Relaxed crystal structures

WRhB3 (P63mc), relaxed in r2SCAN:
{"group": "P6_3mc", "cell": {"a": 2.939, "c": 13.263}, "sites": [["W", "2b", "1/3", "2/3", 0.142], ["Rh", "2b", "1/3", "2/3", 0.3629], ["B", "2b", "1/3", "2/3", 0.7646], ["B", "2b", "1/3", "2/3", 0.9783], ["B", "2b", "1/3", "2/3", 0.5287]]}

Y9Zr4Rh4Sb13 (Imm2), relaxed in PBEsol:
{"group": "Imm2", "cell": {"a": 4.373, "b": 56.638, "c": 6.167}, "sites": [["Sb", "2a", 0, 0, 0], ["Sb", "4d", 0, 0.5378, 0.0001], ["Sb", "4d", 0, 0.076, 0.0011], ["Sb", "4d", 0, 0.6134, 0.0024], ["Sb", "4d", 0, 0.1525, -0.0003], ["Sb", "4d", 0, 0.6909, -0.0113], ["Sb", "4d", 0, 0.2304, -0.0134], ["Y", "2a", 0, 0, 0.5003], ["Y", "4d", 0, 0.5378, 0.5003], ["Y", "4d", 0, 0.0753, 0.5016], ["Y", "4d", 0, 0.6136, 0.504], ["Y", "4d", 0, 0.1503, 0.5099], ["Zr", "4d", 0, 0.6895, 0.4761], ["Zr", "4d", 0, 0.2304, 0.4848], ["Rh", "4d", 0, 0.1923, 0.2346], ["Rh", "4d", 0, 0.7302, 0.2378]]}

Y13Rh4Sb9Te4 (R3), relaxed in r2SCAN:
{"group": "R3", "cell": {"a": 16.191, "c": 11.019}, "sites": [["Te", "3a", 0, 0, 0], ["Te", "9b", 0.0751, 0.7702, 0.0045], ["Sb", "9b", 0.1531, 0.5382, 0.0023], ["Sb", "9b", 0.9227, 0.2284, 0.0053], ["Sb", "9b", 0.8471, 0.4642, 0.0017], ["Y", "3a", 0, 0, 0.5026], ["Y", "9b", 0.08, 0.7686, 0.4983], ["Y", "9b", 0.1559, 0.5351, 0.505], ["Y", "9b", 0.9209, 0.2354, 0.5034], ["Y", "9b", 0.852, 0.4621, 0.5075], ["Rh", "3a", 0, 0, 0.2454], ["Rh", "9b", 0.1502, 0.5341, 0.2536]]}

La13Rh4Sb9Te4 (R3), relaxed in r2SCAN:
{"group": "R3", "cell": {"a": 16.956, "c": 11.538}, "sites": [["Te", "3a", 0, 0, 0], ["Te", "9b", 0.076, 0.7703, -0.0026], ["Sb", "9b", 0.1554, 0.5398, -0.0021], ["Sb", "9b", 0.9203, 0.2294, -0.0028], ["Sb", "9b", 0.8449, 0.4623, -0.0065], ["La", "3a", 0, 0, 0.4967], ["La", "9b", 0.0794, 0.7698, 0.4926], ["La", "9b", 0.1559, 0.5355, 0.4965], ["La", "9b", 0.9225, 0.2345, 0.4979], ["La", "9b", 0.8496, 0.4612, 0.5006], ["Rh", "3a", 0, 0, 0.2411], ["Rh", "9b", 0.1494, 0.5338, 0.2488]]}

La13Rh4Bi9Te4 (R3), relaxed in r2SCAN:
{"group": "R3", "cell": {"a": 17.166, "c": 11.653}, "sites": [["Te", "3a", 0, 0, 0], ["Te", "9b", 0.077, 0.7692, 0], ["Bi", "9b", 0.1539, 0.5386, -0.0022], ["Bi", "9b", 0.9226, 0.2289, 0.0009], ["Bi", "9b", 0.8467, 0.4623, -0.0005], ["La", "3a", 0, 0, 0.4988], ["La", "9b", 0.0778, 0.7701, 0.4988], ["La", "9b", 0.1546, 0.5374, 0.4984], ["La", "9b", 0.9238, 0.2324, 0.4998], ["La", "9b", 0.8476, 0.462, 0.5013], ["Rh", "3a", 0, 0, 0.2368], ["Rh", "9b", 0.149, 0.5351, 0.2514]]}

Nd13Rh4Sb9Te4 (R3), no spin, relaxed in r2SCAN:
{"group": "R3", "cell": {"a": 16.616, "c": 11.309}, "sites": [["Te", "3a", 0, 0, 0], ["Te", "9b", 0.0755, 0.7706, -0.0023], ["Sb", "9b", 0.1549, 0.5393, -0.0019], ["Sb", "9b", 0.9206, 0.2298, -0.0026], ["Sb", "9b", 0.8452, 0.4625, -0.006], ["Nd", "3a", 0, 0, 0.4967], ["Nd", "9b", 0.0792, 0.7681, 0.4913], ["Nd", "9b", 0.1567, 0.5355, 0.4997], ["Nd", "9b", 0.9208, 0.2353, 0.497], ["Nd", "9b", 0.8521, 0.4623, 0.5007], ["Rh", "3a", 0, 0, 0.2416], ["Rh", "9b", 0.1505, 0.5346, 0.2478]]}

La13Rh4Sb9Te4 (R3), relaxed in PBEsol:
{"group": "R3", "cell": {"a": 16.696, "c": 11.363}, "sites": [["Te", "3a", 0, 0, 0], ["Te", "9b", 0.0759, 0.7706, -0.0048], ["Sb", "9b", 0.1553, 0.5396, -0.0036], ["Sb", "9b", 0.9194, 0.2297, -0.0049], ["Sb", "9b", 0.8449, 0.4624, -0.0084], ["La", "3a", 0, 0, 0.4946], ["La", "9b", 0.0783, 0.7677, 0.4895], ["La", "9b", 0.1568, 0.5361, 0.4983], ["La", "9b", 0.9212, 0.2348, 0.4946], ["La", "9b", 0.8514, 0.4627, 0.4977], ["Rh", "3a", 0, 0, 0.2407], ["Rh", "9b", 0.1509, 0.5349, 0.2468]]}

La13Rh4Sb9Se4 (R3), relaxed in PBEsol:
{"group": "R3", "cell": {"a": 16.364, "c": 11.264}, "sites": [["Se", "3a", 0, 0, 0.002], ["Se", "9b", 0.8486, 0.4686, 0.0227], ["Sb", "9b", 0.1534, 0.5348, 0.0177], ["Sb", "9b", 0.9271, 0.2326, 0.0185], ["Sb", "9b", 0.0795, 0.7663, 0.0061], ["La", "3a", 0, 0, 0.543], ["La", "9b", 0.0775, 0.7709, 0.5159], ["La", "9b", 0.1598, 0.5412, 0.5104], ["La", "9b", 0.9178, 0.2183, 0.5262], ["La", "9b", 0.8384, 0.4637, 0.5034], ["Rh", "3a", 0, 0, 0.321], ["Rh", "9b", 0.9234, 0.2331, 0.2599]]}

Y13Rh4Bi9Te4 (R3), relaxed in r2SCAN:
{"group": "R3", "cell": {"a": 16.418, "c": 11.141}, "sites": [["Te", "3a", 0, 0, 0], ["Te", "9b", 0.0763, 0.7691, 0.0078], ["Bi", "9b", 0.1511, 0.5366, 0.0022], ["Bi", "9b", 0.9246, 0.2274, 0.0099], ["Bi", "9b", 0.8497, 0.4647, 0.0091], ["Y", "3a", 0, 0, 0.5049], ["Y", "9b", 0.0774, 0.7689, 0.5064], ["Y", "9b", 0.1546, 0.5373, 0.5074], ["Y", "9b", 0.9228, 0.2328, 0.5052], ["Y", "9b", 0.8497, 0.4636, 0.5091], ["Rh", "3a", 0, 0, 0.2423], ["Rh", "9b", 0.1503, 0.5353, 0.2574]]}

Y13Rh4Sb9Te4 (P-1), relaxed in r2SCAN:
{"group": "P-1", "cell": {"a": 10.068, "b": 9.958, "c": 10.071, "alpha": 107.48, "beta": 107.19, "gamma": 107.38}, "sites": [["Sb", "1a", 0, 0, 0], ["Sb", "2i", 0.4631, 0.1545, 0.3844], ["Sb", "2i", 0.9264, 0.3087, 0.7651], ["Sb", "2i", 0.3871, 0.4646, 0.1421], ["Sb", "2i", 0.8528, 0.6204, 0.5344], ["Te", "2i", 0.3144, 0.7749, 0.9266], ["Te", "2i", 0.7699, 0.9252, 0.3091], ["Y", "1h", 0.5, 0.5, 0.5], ["Y", "2i", 0.9791, 0.6607, 0.9036], ["Y", "2i", 0.4245, 0.8101, 0.2725], ["Y", "2i", 0.883, 0.9628, 0.6545], ["Y", "2i", 0.3444, 0.122, 0.0399], ["Y", "2i", 0.8133, 0.2764, 0.4241], ["Y", "2i", 0.2708, 0.4228, 0.8051], ["Rh", "2i", 0.25, 0.2545, 0.2491], ["Rh", "2i", 0.2818, 0.5906, 0.3574]]}
